Relaxed crystal structures

BaSn4SbSe4 (R-3m), relaxed in PBE:
{"group": "R-3m", "cell": {"a": 4.392, "c": 53.871}, "sites": [["Ba", "3a", 0, 0, 0], ["Sb", "3b", 0, 0, 0.5], ["Se", "6c", 0, 0, 0.2958], ["Sn", "6c", 0, 0, 0.4037], ["Se", "6c", 0, 0, 0.1007], ["Sn", "6c", 0, 0, 0.1988]]}

BaThSb2Se2 (Pm), relaxed in PBEsol:
{"group": "Pm", "cell": {"a": 4.254, "b": 4.252, "c": 9.522, "beta": 90.28}, "sites": [["Sb", "1b", 0.016, 0.5, 0], ["Sb", "1a", 0.4912, 0, 0.0032], ["Th", "1a", 0.0041, 0, 0.2818], ["Se", "1b", 0.5063, 0.5, 0.3358], ["Se", "1a", 0.0096, 0, 0.5802], ["Ba", "1b", 0.5109, 0.5, 0.6818]]}
